Relaxed point defects in Na2PtSe2 (Cmc21)

Each is one defect in a periodic cell, named by the atoms that it adds and removes. Nearby atoms may have rearranged, and its site needn't be the most stable one. Unless it was free, the lattice is the bulk crystal's, which may come from another functional.

One Se vacancy (Na20Pt10Se19, charge +1, atomic moments summing to 0.6 μB), relaxed in r2SCAN+rVV10:
49
Lattice="0 10.6505 0 9.2439 5.3253 0 0 0 -11.1944" pbc="T T T"
Pt 0.002 1.501 -11.186
Pt 1.747 6.804 -11.163
Pt 5.485 6.777 -11.161
Pt 3.766 12.126 -11.142
Pt 7.497 12.14 -11.141
Na 3.68 4.668 -9.868
Na 5.555 9.992 -9.865
Se 1.867 2.398 -9.81
Na 0 4.692 -9.843
Na 7.385 4.704 -9.839
Se 3.64 7.679 -9.818
Se 7.365 7.718 -9.833
Se 0.007 7.755 -9.801
Na 1.865 10.04 -9.838
Se 5.614 13.003 -9.793
Na 0.005 1.836 -7.306
Na 5.548 7.127 -7.286
Na 1.848 7.155 -7.268
Na 3.694 12.452 -7.294
Na 7.392 12.466 -7.247
Se 3.715 4.713 -6.936
Se 0.01 4.76 -6.92
Se 7.393 4.758 -6.922
Se 5.541 10.037 -6.94
Se 1.857 10.092 -6.922
Pt 5.552 3.834 -5.537
Pt 1.855 3.862 -5.529
Pt 3.696 9.163 -5.541
Pt 7.396 9.188 -5.537
Pt 9.243 14.515 -5.548
Na 0.005 6.003 -4.256
Na 3.71 5.988 -4.269
Na 5.539 11.301 -4.256
Se 3.698 2.941 -4.165
Na 7.419 5.998 -4.241
Se 1.819 8.271 -4.158
Se 5.544 8.259 -4.172
Na 1.825 11.325 -4.244
Se 7.418 13.592 -4.152
Se 9.242 8.375 -4.084
Na 1.942 3.468 -1.686
Na 5.568 3.5 -1.713
Na 3.697 8.843 -1.72
Na 7.292 8.77 -1.703
Na 0.004 8.831 -1.643
Se 3.595 5.894 -1.366
Se 7.37 5.876 -1.327
Se 1.891 11.228 -1.323
Se 5.646 11.21 -1.342

One Se vacancy (Na40Pt20Se39), relaxed in r2SCAN+rVV10:
99
Lattice="5.5463 -5.3253 11.1944 5.5463 -5.3253 -11.1944 12.9414 5.3253 0" pbc="T T T"
Na 16.637 -0.647 -9.847
Se 11.085 -2.898 -9.707
Na 9.241 -3.487 -7.261
Na 12.942 -3.475 -7.269
Na 5.562 -3.44 -7.296
Se 7.405 -5.858 -6.918
Se 11.114 -5.886 -6.914
Se 12.944 -0.544 -6.924
Se 16.651 -0.52 -6.915
Pt 11.095 -1.474 -5.551
Pt 9.253 -6.792 -5.547
Pt 14.8 -1.455 -5.55
Pt 18.496 -1.451 -5.546
Pt 7.394 -1.446 -5.491
Se 11.099 -7.725 -4.174
Na 7.392 -4.658 -4.229
Na 11.112 -4.684 -4.227
Na 14.812 -4.672 -4.225
Na 18.491 -4.672 -4.228
Se 9.259 -2.4 -4.165
Se 12.952 -2.389 -4.185
Se 16.649 -2.376 -4.18
Se 20.341 -2.383 -4.179
Na 12.943 0.646 -4.245
Na 9.268 0.656 -4.223
Na 16.654 0.669 -4.229
Se 14.784 2.927 -4.173
Se 5.546 -2.296 -4.057
Na 9.271 -7.184 -1.687
Na 12.984 -7.186 -1.656
Na 3.625 -1.852 -1.654
Na 7.457 -1.855 -1.664
Na 18.491 -1.851 -1.69
Na 11.056 -1.813 -1.664
Na 14.766 -1.829 -1.683
Na 12.958 3.51 -1.673
Na 16.649 -7.235 -1.613
Se 7.375 -4.78 -1.323
Se 11.089 -4.772 -1.312
Se 14.802 -4.765 -1.314
Se 18.504 -4.773 -1.324
Se 22.233 -4.789 -1.34
Se 16.603 0.544 -1.333
Se 9.079 0.555 -1.333
Se 12.877 0.553 -1.345
Pt 11.187 -9.205 0.009
Pt 9.228 -3.855 0.05
Pt 20.376 -3.856 0.032
Pt 5.514 -3.839 0.025
Pt 16.658 -3.844 0.049
Pt 10.99 1.456 0.012
Pt 14.739 1.465 0.029
Pt 12.943 -3.845 0.052
Pt 3.858 1.491 0.086
Pt 7.227 1.493 0.094
Na 7.427 -5.99 1.344
Na 16.64 -0.65 1.349
Na 1.86 -0.635 1.343
Na 5.523 -0.624 1.333
Na 9.186 -0.63 1.347
Na 12.911 -0.643 1.346
Se 9.312 -8.276 1.38
Se 12.983 -8.263 1.407
Na 11.121 -5.963 1.385
Na 14.787 -5.954 1.359
Na 18.504 -5.955 1.351
Se 3.658 -2.934 1.397
Se 7.363 -2.932 1.406
Se 11.077 -2.927 1.417
Se 14.8 -2.924 1.418
Se 18.524 -2.931 1.407
Se 9.196 2.388 1.415
Se 12.878 2.381 1.379
Na 5.535 -3.479 3.91
Na 9.242 -3.465 3.915
Na 12.94 -3.462 3.916
Na 16.636 -3.478 3.906
Na 20.344 -3.477 3.896
Na 11.076 1.865 3.901
Na 14.775 1.858 3.906
Se 7.418 -5.887 4.275
Se 14.774 -5.888 4.286
Se 11.1 -5.842 4.331
Se 16.634 -0.551 4.275
Se 9.247 -0.543 4.279
Se 12.95 -0.535 4.275
Pt 11.101 -1.452 5.649
Pt 18.493 -1.473 5.638
Pt 9.251 -6.771 5.694
Pt 7.409 -1.481 5.659
Pt 14.79 -1.474 5.653
Na 7.392 -4.677 6.972
Na 11.099 -4.652 7.035
Se 9.277 -2.384 7.037
Se 12.927 -2.384 7.033
Se 16.645 -2.389 7.016
Na 16.637 0.647 6.956
Na 14.763 -1.847 9.54
Se 7.55 -4.78 9.859
